Relaxed structures from a DFT study of interstitial O near the interface of SiO2 on Si(110)

They can include metastable forms and reference structures, such as a clean host or a free molecule. Learned potentials proposed many of the starting structures, and made any amorphous part.

A periodic cell (H6O74Si152), relaxed in r2SCAN:
232
Lattice="10.8886 0 0 0 11.5491 0 -0.1241 0.8352 31.0585" pbc="T T T"
Si 1.527 4.096 0.527
Si 1.504 0.317 0.604
Si 7.928 2.158 0.62
Si 7.962 6.081 0.633
Si 2.87 6.046 0.675
Si 1.44 7.899 0.666
Si 2.728 9.869 0.693
Si 6.631 0.208 0.829
Si 2.91 2.2 0.761
Si 6.673 4.133 0.841
Si 8.072 9.927 0.801
Si 6.691 8.036 0.851
Si 9.505 2.199 2.425
Si 0.035 4.112 2.424
Si 9.527 6.036 2.437
Si 0.017 0.299 2.484
Si -0.007 7.96 2.541
Si 9.544 9.911 2.613
Si 4.074 6.04 2.693
Si 3.995 9.885 2.683
Si 5.349 0.25 2.759
Si 4.052 2.206 2.785
Si 5.404 4.116 2.777
Si 5.384 7.993 2.767
Si 8.195 2.19 4.449
Si 8.198 6.032 4.441
Si 1.29 0.285 4.501
Si 1.286 4.127 4.466
Si 2.645 6.049 4.543
Si 1.295 7.969 4.519
Si 8.181 9.899 4.548
Si 6.819 0.273 4.573
Si 2.636 2.207 4.615
Si 6.839 4.115 4.594
Si 6.845 7.958 4.577
Si 2.636 9.899 4.568
Si 9.503 2.197 6.426
Si 10.848 4.128 6.418
Si 4.042 6.052 6.443
Si 9.496 6.052 6.417
Si 4.097 9.876 6.426
Si 5.425 0.281 6.475
Si 10.86 0.264 6.459
Si 4.044 2.208 6.5
Si 5.407 4.139 6.469
Si 5.444 7.955 6.462
Si 10.856 7.968 6.462
Si 9.507 9.895 6.48
Si 8.07 2.255 8.313
Si 8.124 6.081 8.343
Si 1.437 11.718 8.317
Si 6.769 0.289 8.403
Si 2.679 2.178 8.417
Si 1.306 4.112 8.361
Si 6.73 4.175 8.392
Si 2.696 6.024 8.377
Si 1.351 7.954 8.375
Si 6.767 7.993 8.403
Si 2.785 9.822 8.362
Si 8.137 9.915 8.392
Si 4.047 2.193 10.328
Si 9.293 2.556 10.281
Si 5.391 4.134 10.33
Si 10.812 4.311 10.269
Si 4.041 6.054 10.312
Si 9.471 6.181 10.276
Si 0.005 8.013 10.318
Si 5.436 7.961 10.347
Si 4.083 9.873 10.339
Si 9.503 9.878 10.308
Si 0.239 11.532 10.314
Si 5.411 11.82 10.322
O 10.467 1.453 10.429
Si 2.657 2.163 12.221
Si 8.04 2.282 12.235
Si 1.297 4.11 12.188
Si 2.687 6.02 12.236
Si 8.134 6.091 12.217
Si 8.161 9.923 12.24
Si 6.779 11.835 12.231
Si 6.715 4.199 12.273
Si 1.344 7.952 12.272
Si 6.781 8.011 12.29
Si 2.801 9.8 12.325
Si 1.454 11.677 12.298
Si 4.05 2.185 14.121
Si 9.519 2.191 14.069
Si -0.033 4.122 14.125
Si 9.498 6.059 14.127
Si -0.017 11.801 14.143
Si 5.37 4.133 14.189
Si 4.056 6.081 14.157
Si -0.022 7.973 14.201
Si 5.442 7.972 14.244
Si 9.498 9.888 14.177
Si 5.417 11.826 14.153
Si 4.088 9.875 14.277
Si 8.223 2.189 16.02
Si 1.448 4.104 15.961
Si 8.085 6.035 16.003
Si 2.694 6.071 16.05
Si 2.761 2.162 16.07
Si 6.787 4.083 16.066
Si 8.077 9.901 16.06
Si 1.31 11.849 16.104
Si 6.785 11.854 16.062
Si 1.288 7.972 16.175
Si 6.728 7.968 16.216
Si 2.664 9.899 16.19
Si 9.505 5.928 17.827
Si 9.63 2.323 17.935
Si 0.174 4.183 17.871
Si 4.113 2.177 18.015
Si 5.453 4.104 18.022
Si 4.026 5.981 17.976
Si 10.671 7.96 18.022
Si 9.411 9.959 17.966
Si -0.051 11.815 18.049
Si 5.455 11.796 18.005
Si 5.285 7.932 18.163
Si 3.991 9.972 18.17
O 8.571 2.756 19.13
O 8.58 5.511 19.138
H 3.208 2.182 19.204
O 1.011 4.324 19.302
O 3.098 5.943 19.335
O 6.423 11.71 19.338
O 6.357 4.131 19.411
O 8.522 10.083 19.357
O 0.867 11.599 19.402
O 6.087 7.661 19.598
O 3.141 10.283 19.563
Si 7.946 4.134 19.719
Si 1.903 5.325 20.221
Si 0.278 7.92 20.306
Si 7.424 10.844 20.261
Si 1.772 10.657 20.364
O 1.024 6.555 20.794
O 1.066 9.261 20.767
H 9.844 7.949 20.957
Si 6.1 8.179 21.123
O 6.65 9.702 21.108
O 8.295 4.113 21.272
O 8.09 11.883 21.304
O 2.498 4.508 21.468
O 1.958 11.463 21.741
O 4.616 8.214 21.788
O 6.973 7.198 22.094
O 3.111 2.098 22.379
O 4.958 3.985 22.364
Si 3.363 3.688 22.529
Si 8.738 4.598 22.728
Si 7.707 0.833 22.795
O 6.613 2.014 22.79
O 9.19 6.161 22.796
Si 2.093 0.978 22.948
O 9.982 3.724 23.245
Si 8.099 7.267 23.276
O 0.72 1.692 23.425
Si 6.091 3.416 23.388
Si 4.439 8.333 23.395
O 8.413 8.862 23.443
O 9.041 1.28 23.561
O 7.38 4.375 23.605
O 7.024 11.166 23.579
O 3.192 9.269 23.768
Si 10.222 2.292 23.967
O 4.125 6.856 24.003
O 5.813 8.928 24.031
O 2.941 4.054 24.06
Si 7.226 9.709 24.197
O 2.689 11.771 24.255
H 0.351 9.217 24.631
O 0.776 10.077 24.614
O 5.35 3.273 24.833
O 7.827 6.843 24.837
Si 2.376 10.261 24.758
Si 3.901 3.796 25.349
Si 3.613 6.693 25.536
O 10.136 2.532 25.575
O 2.008 6.955 25.628
O 7.593 9.911 25.759
O 10.292 7.161 25.907
O 9.083 4.882 26.125
O 4.005 5.23 26.106
Si 8.814 6.476 26.072
H 6.7 0.706 26.282
O 3.264 2.675 26.305
O 2.851 10.015 26.292
O 4.371 7.845 26.368
Si 9.468 3.435 26.741
Si 0.81 7.026 26.709
Si 6.773 10.883 26.782
O 5.3 10.285 26.956
Si 4.068 9.276 27.062
O 8.127 2.796 27.399
O 8.139 7.038 27.425
O 1.369 1.294 27.569
Si 2.647 2.265 27.728
O 0.881 5.737 27.654
O 1.021 8.287 27.683
O 10.474 3.573 28.006
O 7.476 10.853 28.238
O 9.861 12.014 28.343
O 2.177 3.613 28.503
O 9.69 9.411 28.494
O 3.735 1.466 28.626
Si 0.797 4.451 28.604
O 3.853 8.898 28.625
O 7.368 4.949 28.701
Si 0.539 12.111 28.743
O 5.924 2.829 28.843
Si 7.446 3.35 28.763
Si 7.412 6.547 28.776
Si 0.364 9.167 28.849
O 5.904 7.141 28.854
O 1.114 10.603 28.916
Si 8.933 10.791 28.882
Si 4.757 7.992 29.625
Si 4.804 2.044 29.69
O 8.297 2.909 30.084
O 0.561 4.87 30.149
O 8.291 6.978 30.082
O 0.67 1.325 30.17
O 0.48 8.495 30.312
O 3.761 6.992 30.424
O 5.529 0.88 30.546
O 8.86 10.873 30.49
O 5.515 8.993 30.639
H 3.543 10.703 30.608
O 4.012 3.027 30.702
H 5.588 5.03 30.77

A periodic cell (H6O74Si152), relaxed in r2SCAN:
232
Lattice="10.8886 0 0 0 11.5491 0 -0.1241 0.8352 31.0585" pbc="T T T"
Si 1.524 4.1 0.534
Si 1.504 0.32 0.604
Si 7.928 2.162 0.62
Si 7.966 6.081 0.633
Si 2.872 6.047 0.681
Si 1.441 7.901 0.667
Si 2.729 9.871 0.693
Si 6.629 0.214 0.83
Si 2.91 2.205 0.765
Si 6.675 4.136 0.846
Si 6.698 8.035 0.85
Si 8.071 9.932 0.801
Si 9.501 2.206 2.429
Si 0.03 4.12 2.434
Si 9.52 6.044 2.446
Si 0.015 0.303 2.481
Si 10.876 7.968 2.538
Si 9.541 9.917 2.612
Si 4.077 6.037 2.699
Si 4.013 9.872 2.67
Si 5.347 0.251 2.759
Si 4.056 2.212 2.788
Si 5.414 4.116 2.788
Si 5.396 7.985 2.766
Si 1.339 0.263 4.463
Si 8.192 2.187 4.455
Si 1.274 4.134 4.482
Si 8.189 6.047 4.455
Si 2.63 6.063 4.537
Si 1.284 7.978 4.515
Si 2.659 9.885 4.55
Si 6.819 0.272 4.57
Si 2.637 2.214 4.615
Si 6.843 4.125 4.615
Si 6.832 7.975 4.596
Si 8.183 9.904 4.55
Si 0.051 0.202 6.413
Si 9.596 2.092 6.359
Si 10.829 4.106 6.438
Si 9.468 6.042 6.439
Si 4.011 6.1 6.44
Si 5.429 0.3 6.472
Si 4.052 2.223 6.495
Si 5.364 4.187 6.457
Si 10.848 7.95 6.464
Si 5.419 8.005 6.48
Si 4.054 9.922 6.454
Si 9.515 9.885 6.479
Si 1.373 0.253 8.378
Si 6.768 0.266 8.401
Si 8.398 1.917 8.358
Si 2.698 2.203 8.408
Si 1.329 4.122 8.354
Si 6.567 4.491 8.425
Si 2.68 6.059 8.385
Si 8.084 6.244 8.355
Si 1.329 7.978 8.388
Si 6.74 8.108 8.423
Si 2.726 9.887 8.403
Si 8.155 9.945 8.402
O 7.752 3.392 8.493
Si 5.421 0.303 10.332
Si 9.627 2.062 10.335
Si 4.048 2.226 10.33
Si 10.838 4.097 10.265
Si 9.468 6.036 10.263
Si 3.991 6.124 10.344
Si -0.027 7.944 10.322
Si 9.517 9.874 10.325
Si 5.323 4.211 10.373
Si 5.409 8.014 10.365
Si 4.054 9.927 10.356
Si 0.08 11.726 10.355
Si 2.678 2.205 12.242
Si 8.15 2.183 12.178
Si 1.312 4.138 12.2
Si 6.788 4.129 12.219
Si 8.141 6.058 12.207
Si 8.157 9.897 12.245
Si 6.789 11.812 12.241
Si 2.659 6.076 12.261
Si 1.31 7.993 12.279
Si 6.783 7.987 12.285
Si 2.723 9.882 12.305
Si 1.38 11.789 12.292
Si 4.07 2.186 14.134
Si 9.51 2.197 14.099
Si -0.032 4.125 14.13
Si 4.084 6.063 14.14
Si 9.495 6.061 14.129
Si 5.423 4.107 14.15
Si -0.037 7.985 14.212
Si 5.427 7.983 14.227
Si 4.056 9.889 14.248
Si 9.488 9.899 14.189
Si -0.027 11.819 14.181
Si 5.417 11.821 14.156
Si 8.207 2.2 16.038
Si 1.453 4.105 15.963
Si 8.077 6.048 16.002
Si 2.715 6.062 16.038
Si 2.769 2.166 16.077
Si 6.781 4.094 16.069
Si 8.071 9.909 16.07
Si 1.321 11.85 16.121
Si 6.777 11.858 16.071
Si 1.3 7.967 16.169
Si 6.712 7.982 16.208
Si 2.669 9.898 16.189
Si 9.504 5.938 17.823
Si 9.631 2.328 17.94
Si 0.173 4.19 17.869
Si 4.113 2.182 18.027
Si 5.449 4.111 18.026
Si 4.024 5.985 17.98
Si 10.682 7.961 18.02
Si 9.416 9.961 17.969
Si 5.452 11.799 18.016
Si -0.05 11.82 18.057
Si 5.283 7.936 18.167
Si 3.988 9.973 18.175
O 8.582 2.762 19.144
O 8.586 5.518 19.139
H 3.204 2.191 19.213
O 1.001 4.33 19.305
O 3.084 5.954 19.33
O 6.43 11.709 19.34
O 6.364 4.137 19.408
O 8.532 10.083 19.363
O 0.855 11.605 19.419
O 6.09 7.664 19.599
O 3.127 10.282 19.561
Si 7.951 4.142 19.722
Si 1.897 5.329 20.222
Si 0.275 7.921 20.309
Si 7.431 10.844 20.265
Si 1.765 10.658 20.372
O 1.02 6.557 20.803
O 1.058 9.263 20.777
H 9.836 7.947 20.95
Si 6.103 8.182 21.125
O 6.655 9.703 21.111
O 8.292 4.127 21.276
O 8.095 11.884 21.307
O 2.502 4.51 21.463
O 1.962 11.462 21.749
O 4.619 8.219 21.79
O 6.975 7.2 22.097
O 3.111 2.101 22.379
O 4.96 3.987 22.363
Si 3.365 3.691 22.527
Si 8.739 4.604 22.733
Si 7.71 0.836 22.797
O 6.617 2.018 22.789
O 9.192 6.166 22.804
Si 2.095 0.982 22.952
O 9.982 3.726 23.245
Si 8.099 7.271 23.28
O 0.722 1.696 23.428
Si 6.093 3.419 23.388
Si 4.44 8.338 23.397
O 8.413 8.866 23.446
O 9.043 1.282 23.565
O 7.381 4.378 23.61
O 7.024 11.171 23.581
O 3.194 9.274 23.771
Si 10.224 2.296 23.969
O 4.125 6.861 24.004
O 5.814 8.932 24.034
O 2.942 4.059 24.057
Si 7.227 9.713 24.2
O 2.692 11.777 24.26
H 0.357 9.222 24.625
O 0.779 10.083 24.619
O 5.35 3.274 24.832
O 7.825 6.848 24.841
Si 2.379 10.266 24.761
Si 3.901 3.799 25.348
Si 3.613 6.696 25.537
O 10.137 2.537 25.577
O 2.008 6.955 25.63
O 7.594 9.916 25.761
O 10.292 7.163 25.908
O 9.081 4.885 26.126
O 4.007 5.232 26.105
Si 8.813 6.48 26.075
H 6.696 0.709 26.285
O 3.263 2.68 26.304
O 2.855 10.019 26.295
O 4.37 7.846 26.371
Si 9.468 3.439 26.742
Si 0.81 7.029 26.71
Si 6.774 10.887 26.786
O 5.303 10.284 26.964
Si 4.069 9.277 27.067
O 8.127 2.798 27.4
O 8.14 7.041 27.428
O 1.37 1.298 27.567
Si 2.647 2.27 27.727
O 0.879 5.744 27.66
O 1.021 8.294 27.679
O 10.473 3.578 28.008
O 7.479 10.859 28.241
O 9.864 12.018 28.344
O 2.175 3.618 28.502
O 9.691 9.415 28.499
O 3.734 1.471 28.625
Si 0.796 4.456 28.608
O 3.853 8.897 28.629
O 7.365 4.951 28.699
Si 0.541 12.115 28.743
O 5.923 2.832 28.845
Si 7.445 3.352 28.763
Si 7.415 6.549 28.778
Si 0.366 9.171 28.849
O 5.908 7.146 28.861
O 1.116 10.607 28.917
Si 8.936 10.796 28.885
Si 4.757 7.994 29.63
Si 4.801 2.049 29.691
O 8.297 2.913 30.084
O 8.3 6.973 30.083
O 0.676 1.33 30.168
O 0.561 4.871 30.154
O 0.487 8.495 30.31
O 3.761 6.993 30.428
O 5.524 0.886 30.548
O 8.862 10.881 30.493
O 5.511 8.996 30.647
H 3.535 10.708 30.6
O 4.008 3.033 30.703
H 5.584 5.033 30.779

A periodic cell (H6O74Si152), relaxed in r2SCAN:
232
Lattice="10.8886 0 0 0 11.5491 0 -0.1241 0.8352 31.0585" pbc="T T T"
Si 1.55 4.107 0.511
Si 1.531 0.32 0.585
Si 7.956 2.161 0.581
Si 7.988 6.082 0.626
Si 2.932 2.208 0.743
Si 2.893 6.055 0.663
Si 1.463 7.905 0.66
Si 2.755 9.872 0.678
Si 6.656 0.214 0.813
Si 6.701 4.134 0.833
Si 6.722 8.039 0.844
Si 8.099 9.931 0.794
Si 9.544 2.203 2.357
Si 0.065 4.122 2.406
Si 9.554 6.044 2.43
Si 0.051 0.3 2.463
Si 0.028 7.963 2.542
Si 9.578 9.915 2.602
Si 5.374 0.251 2.744
Si 4.104 6.049 2.677
Si 4.026 9.883 2.665
Si 4.08 2.21 2.767
Si 5.426 4.124 2.765
Si 5.42 7.997 2.759
Si 8.212 2.198 4.344
Si 1.331 4.136 4.44
Si 8.225 6.042 4.436
Si 1.337 0.278 4.472
Si 2.694 6.052 4.537
Si 1.331 7.967 4.521
Si 8.218 9.906 4.536
Si 6.85 0.274 4.554
Si 2.672 2.208 4.601
Si 6.869 4.123 4.576
Si 6.873 7.974 4.575
Si 2.677 9.895 4.555
Si 9.556 2.198 6.261
Si 0.007 0.269 6.411
Si 0.002 4.136 6.381
Si 4.108 6.054 6.435
Si 9.525 6.052 6.412
Si 4.104 9.891 6.442
Si 5.465 0.278 6.472
Si 4.1 2.205 6.474
Si 5.474 4.125 6.484
Si -0.005 7.97 6.462
Si 5.476 7.972 6.465
Si 9.534 9.899 6.476
Si 8.202 2.2 8.15
Si 1.416 0.253 8.315
Si 1.411 4.148 8.291
Si 8.154 6.05 8.345
Si 6.82 0.291 8.401
Si 2.743 2.202 8.385
Si 6.824 4.108 8.409
Si 2.756 6.068 8.358
Si 1.359 7.971 8.39
Si 6.79 7.973 8.416
Si 2.756 9.877 8.375
Si 8.153 9.899 8.388
Si 9.713 2.195 9.927
Si 0.059 4.164 10.204
Si 0.063 11.783 10.23
Si 5.443 0.288 10.34
Si 4.064 2.199 10.334
Si 5.443 4.109 10.347
Si 4.075 6.039 10.315
Si 9.502 6.034 10.275
Si -0.03 7.972 10.321
Si 5.427 7.975 10.347
Si 4.075 9.907 10.337
Si 9.508 9.913 10.309
O 8.554 2.201 11.056
Si 2.675 2.196 12.239
Si 1.318 4.122 12.203
Si 2.686 6.048 12.233
Si 8.129 6.035 12.217
Si 8.141 9.911 12.248
Si 1.319 11.82 12.232
Si 1.322 7.974 12.261
Si 6.783 7.981 12.278
Si 2.688 9.899 12.27
Si 6.665 4.182 12.365
Si 6.667 11.751 12.358
Si 7.872 2.193 12.524
Si -0.057 4.121 14.129
Si 9.476 6.058 14.135
Si 4.016 2.18 14.167
Si 9.488 2.189 14.199
Si 5.302 4.149 14.25
Si 4.008 6.1 14.183
Si -0.041 7.972 14.206
Si 5.394 7.992 14.22
Si 9.475 9.886 14.183
Si -0.052 11.811 14.169
Si 5.311 11.78 14.244
Si 3.964 9.866 14.268
Si 1.407 4.11 15.98
Si 8.046 6.047 16.003
Si 2.709 2.163 16.099
Si 8.161 2.195 16.113
Si 6.74 4.099 16.107
Si 2.653 6.08 16.078
Si 8.052 9.902 16.068
Si 1.278 11.836 16.125
Si 6.742 11.841 16.106
Si 1.231 7.962 16.208
Si 6.681 7.984 16.203
Si 2.61 9.875 16.217
Si 9.451 5.933 17.842
Si 0.129 4.191 17.891
Si 4.068 2.176 18.037
Si 9.591 2.322 17.997
Si 3.993 5.991 18.002
Si 9.373 9.958 17.982
Si 5.411 11.794 18.042
Si 5.406 4.105 18.057
Si 10.621 7.956 18.055
Si 10.802 11.81 18.069
Si 5.266 7.935 18.172
Si 3.959 9.96 18.183
O 8.513 5.508 19.139
H 3.168 2.18 19.229
O 8.562 2.754 19.216
O 0.981 4.342 19.313
O 6.314 4.105 19.443
O 3.055 5.979 19.355
O 8.467 10.093 19.358
O 0.842 11.59 19.414
O 6.365 11.722 19.386
O 6.084 7.673 19.6
O 3.104 10.253 19.575
Si 7.902 4.137 19.753
Si 1.873 5.336 20.24
Si 0.241 7.919 20.337
Si 7.388 10.854 20.283
Si 1.745 10.648 20.379
O 0.987 6.554 20.83
O 1.025 9.264 20.798
H 9.806 7.951 20.985
Si 6.093 8.18 21.13
O 6.629 9.707 21.135
O 8.242 4.161 21.305
O 8.077 11.888 21.315
O 2.491 4.509 21.47
O 1.956 11.468 21.744
O 4.607 8.204 21.791
O 6.973 7.202 22.098
O 3.118 2.103 22.384
O 4.958 4 22.378
Si 3.363 3.696 22.534
Si 7.703 0.846 22.806
O 6.618 2.034 22.799
Si 8.726 4.616 22.754
O 9.191 6.175 22.82
Si 2.096 0.984 22.948
O 9.976 3.729 23.231
Si 8.097 7.285 23.281
O 0.723 1.704 23.415
Si 6.091 3.431 23.404
Si 4.436 8.336 23.398
O 8.406 8.881 23.437
O 9.045 1.284 23.564
O 7.379 4.386 23.647
O 7.013 11.186 23.593
O 3.187 9.271 23.769
Si 10.226 2.301 23.958
O 4.133 6.859 24.01
O 5.809 8.939 24.028
O 2.936 4.062 24.064
Si 7.22 9.722 24.198
O 2.686 11.775 24.255
O 0.773 10.082 24.619
H 0.346 9.223 24.65
O 5.343 3.277 24.843
O 7.826 6.87 24.846
Si 2.373 10.264 24.759
Si 3.895 3.804 25.354
Si 3.619 6.701 25.542
O 10.152 2.549 25.565
O 2.016 6.97 25.624
O 7.593 9.915 25.759
O 10.303 7.184 25.9
O 9.104 4.903 26.11
O 4.002 5.236 26.114
Si 8.827 6.496 26.068
H 6.72 0.717 26.294
O 3.26 2.678 26.305
O 2.852 10.018 26.293
O 4.378 7.853 26.373
Si 9.478 3.452 26.725
Si 0.819 7.033 26.704
Si 6.78 10.89 26.784
O 5.3 10.304 26.946
Si 4.074 9.288 27.061
O 8.127 2.813 27.362
O 8.161 7.05 27.426
O 1.371 1.293 27.56
O 0.888 5.732 27.633
Si 2.647 2.264 27.727
O 1.036 8.281 27.693
O 10.472 3.58 28.002
O 7.48 10.844 28.242
O 9.866 12.012 28.33
O 2.176 3.61 28.503
O 9.699 9.408 28.487
O 3.734 1.462 28.625
Si 0.8 4.455 28.595
O 3.871 8.916 28.627
Si 7.442 3.357 28.727
O 7.36 4.956 28.676
Si 0.542 12.111 28.735
O 5.923 2.828 28.806
Si 7.427 6.554 28.768
O 5.926 7.161 28.846
Si 0.372 9.167 28.85
O 1.12 10.605 28.912
Si 8.943 10.788 28.875
Si 4.778 8.007 29.621
Si 4.816 2.046 29.674
O 8.298 2.91 30.04
O 0.573 4.885 30.138
O 8.314 6.967 30.074
O 0.678 1.326 30.16
O 0.485 8.503 30.316
O 3.785 7 30.414
O 5.552 0.889 30.53
O 8.885 10.876 30.483
O 5.537 9.003 30.64
H 3.569 10.702 30.593
O 4.036 3.038 30.687
H 5.615 5.04 30.762

A periodic cell (H6O74Si152), relaxed in HSE06:
232
Lattice="10.8886 0 0 0 11.5491 0 -0.1241 0.8352 31.0585" pbc="T T T"
Si 1.556 4.099 0.524
Si 1.543 0.313 0.615
Si 7.961 2.163 0.608
Si 7.99 6.081 0.64
Si 2.898 6.05 0.674
Si 1.47 7.901 0.679
Si 2.762 9.866 0.71
Si 6.655 0.219 0.835
Si 2.939 2.204 0.767
Si 8.091 9.931 0.807
Si 6.706 4.133 0.857
Si 6.72 8.035 0.858
Si 9.549 2.201 2.378
Si 0.067 4.12 2.415
Si 9.557 6.041 2.442
Si 0.052 0.297 2.48
Si 0.028 7.96 2.553
Si 9.58 9.911 2.608
Si 4.108 6.045 2.689
Si 4.033 9.879 2.69
Si 5.376 0.249 2.765
Si 4.089 2.209 2.786
Si 5.432 4.123 2.786
Si 5.421 7.992 2.773
Si 8.216 2.196 4.358
Si 1.333 4.134 4.447
Si 8.23 6.039 4.444
Si 1.341 0.275 4.484
Si 2.696 6.049 4.544
Si 1.334 7.964 4.529
Si 8.223 9.902 4.541
Si 6.857 0.27 4.567
Si 2.672 2.207 4.61
Si 6.876 4.121 4.591
Si 6.88 7.97 4.583
Si 2.678 9.892 4.571
Si 9.561 2.195 6.269
Si 0.009 0.265 6.417
Si 0.005 4.133 6.385
Si 9.53 6.049 6.415
Si 4.113 6.052 6.436
Si 4.11 9.887 6.449
Si 5.468 0.275 6.477
Si 4.105 2.202 6.477
Si 5.477 4.122 6.49
Si -0.001 7.967 6.465
Si 5.481 7.969 6.468
Si 9.539 9.896 6.479
Si 8.204 2.197 8.154
Si 1.423 0.248 8.314
Si 1.418 4.146 8.288
Si 8.157 6.047 8.343
Si 6.824 0.287 8.401
Si 2.747 2.199 8.384
Si 6.828 4.106 8.409
Si 2.761 6.066 8.356
Si 1.365 7.968 8.389
Si 6.795 7.97 8.416
Si 2.762 9.873 8.376
Si 8.156 9.896 8.386
Si 9.721 2.192 9.922
Si 0.065 4.163 10.197
Si 0.069 11.779 10.222
Si 5.447 0.285 10.335
Si 4.07 2.196 10.327
Si 5.447 4.107 10.341
Si 4.081 6.036 10.309
Si 9.509 6.032 10.267
Si -0.025 7.97 10.314
Si 5.432 7.972 10.344
Si 4.082 9.904 10.333
Si 9.515 9.909 10.302
O 8.57 2.197 11.056
Si 2.678 2.193 12.226
Si 1.325 4.121 12.192
Si 2.691 6.046 12.223
Si 8.135 6.034 12.205
Si 1.329 7.972 12.249
Si 8.147 9.907 12.238
Si 1.326 11.816 12.22
Si 6.79 7.979 12.27
Si 2.694 9.896 12.261
Si 6.675 11.748 12.347
Si 6.673 4.18 12.352
Si 7.879 2.191 12.516
Si 4.025 2.178 14.146
Si -0.05 4.12 14.115
Si 9.484 6.057 14.117
Si 9.498 2.186 14.186
Si 5.306 4.148 14.229
Si 4.016 6.1 14.168
Si -0.033 7.97 14.189
Si 5.402 7.99 14.208
Si 9.482 9.882 14.169
Si -0.046 11.807 14.152
Si 5.316 11.777 14.228
Si 3.972 9.862 14.253
Si 1.422 4.108 15.958
Si 8.051 6.047 15.978
Si 8.056 9.899 16.049
Si 2.72 2.16 16.074
Si 8.169 2.193 16.093
Si 6.753 4.096 16.074
Si 2.661 6.08 16.061
Si 1.29 11.834 16.101
Si 6.751 11.839 16.085
Si 1.236 7.96 16.188
Si 6.685 7.981 16.192
Si 2.615 9.872 16.196
Si 9.46 5.928 17.811
Si 0.14 4.191 17.865
Si 4.085 2.174 18.004
Si 9.605 2.323 17.969
Si 5.426 4.098 18.02
Si 4.007 5.979 17.98
Si 10.619 7.955 18.028
Si 9.379 9.963 17.96
Si 5.419 11.787 18.018
Si 10.813 11.812 18.039
Si 5.264 7.932 18.161
Si 3.959 9.96 18.162
O 8.526 5.497 19.105
H 3.188 2.186 19.195
O 8.589 2.751 19.193
O 0.985 4.343 19.288
O 3.081 5.938 19.335
O 8.483 10.112 19.338
O 6.335 4.09 19.401
O 0.846 11.597 19.385
O 6.365 11.706 19.362
O 3.106 10.269 19.549
O 6.071 7.675 19.593
Si 7.918 4.129 19.722
Si 1.883 5.326 20.216
Si 0.254 7.917 20.305
Si 7.393 10.853 20.263
Si 1.744 10.655 20.351
O 1.014 6.56 20.788
O 1.032 9.265 20.752
H 9.828 7.939 20.97
Si 6.1 8.179 21.122
O 6.647 9.698 21.111
O 8.248 4.16 21.273
O 8.064 11.89 21.301
O 2.477 4.504 21.461
O 1.931 11.463 21.724
O 4.622 8.211 21.793
O 6.979 7.205 22.091
O 3.077 2.097 22.363
O 4.935 3.97 22.359
Si 3.341 3.682 22.521
Si 8.709 4.607 22.73
Si 7.691 0.833 22.795
O 6.608 2.02 22.796
O 9.181 6.162 22.807
Si 2.066 0.975 22.932
O 9.944 3.71 23.224
Si 8.097 7.275 23.279
O 0.694 1.689 23.409
Si 6.073 3.418 23.384
Si 4.447 8.337 23.397
O 8.413 8.867 23.436
O 9.026 1.267 23.564
O 7.352 4.386 23.605
O 7.006 11.166 23.571
O 3.212 9.286 23.765
Si 10.201 2.289 23.955
O 4.117 6.868 24.007
O 5.825 8.918 24.031
O 2.928 4.046 24.052
Si 7.228 9.713 24.189
O 2.668 11.775 24.237
H 0.384 9.191 24.641
O 0.794 10.055 24.627
O 5.335 3.273 24.826
O 7.842 6.859 24.844
Si 2.389 10.265 24.756
Si 3.89 3.797 25.34
Si 3.612 6.699 25.538
O 10.13 2.544 25.559
O 2.011 6.963 25.639
O 7.608 9.924 25.743
O 10.304 7.165 25.925
O 9.092 4.893 26.12
O 3.999 5.231 26.091
Si 8.826 6.486 26.078
H 6.71 0.714 26.28
O 3.262 2.679 26.302
O 2.885 10.027 26.284
O 4.373 7.843 26.373
Si 9.479 3.449 26.732
Si 0.821 7.033 26.724
Si 6.795 10.889 26.773
O 5.329 10.28 26.951
Si 4.092 9.281 27.06
O 8.143 2.812 27.396
O 8.153 7.039 27.433
O 1.394 1.29 27.588
Si 2.665 2.27 27.731
O 0.901 5.75 27.669
O 1.034 8.291 27.698
O 10.494 3.588 27.987
O 7.511 10.858 28.22
O 9.893 12.012 28.36
O 2.19 3.617 28.497
O 9.713 9.415 28.516
O 3.761 1.483 28.625
Si 0.815 4.455 28.603
O 3.89 8.91 28.625
O 7.373 4.955 28.7
O 5.944 2.835 28.844
Si 7.46 3.361 28.758
Si 7.429 6.55 28.783
Si 0.567 12.106 28.761
O 5.928 7.149 28.862
Si 0.384 9.17 28.867
O 1.139 10.601 28.932
Si 8.955 10.795 28.886
Si 4.783 8.002 29.629
Si 4.826 2.057 29.694
O 8.313 2.922 30.073
O 8.31 6.967 30.09
O 0.705 1.313 30.186
O 0.589 4.862 30.151
O 0.505 8.505 30.33
O 3.783 7.006 30.424
O 8.857 10.881 30.489
O 5.55 0.9 30.555
H 3.578 10.696 30.626
O 4.032 3.037 30.703
O 5.542 8.99 30.652
H 5.618 5.033 30.789
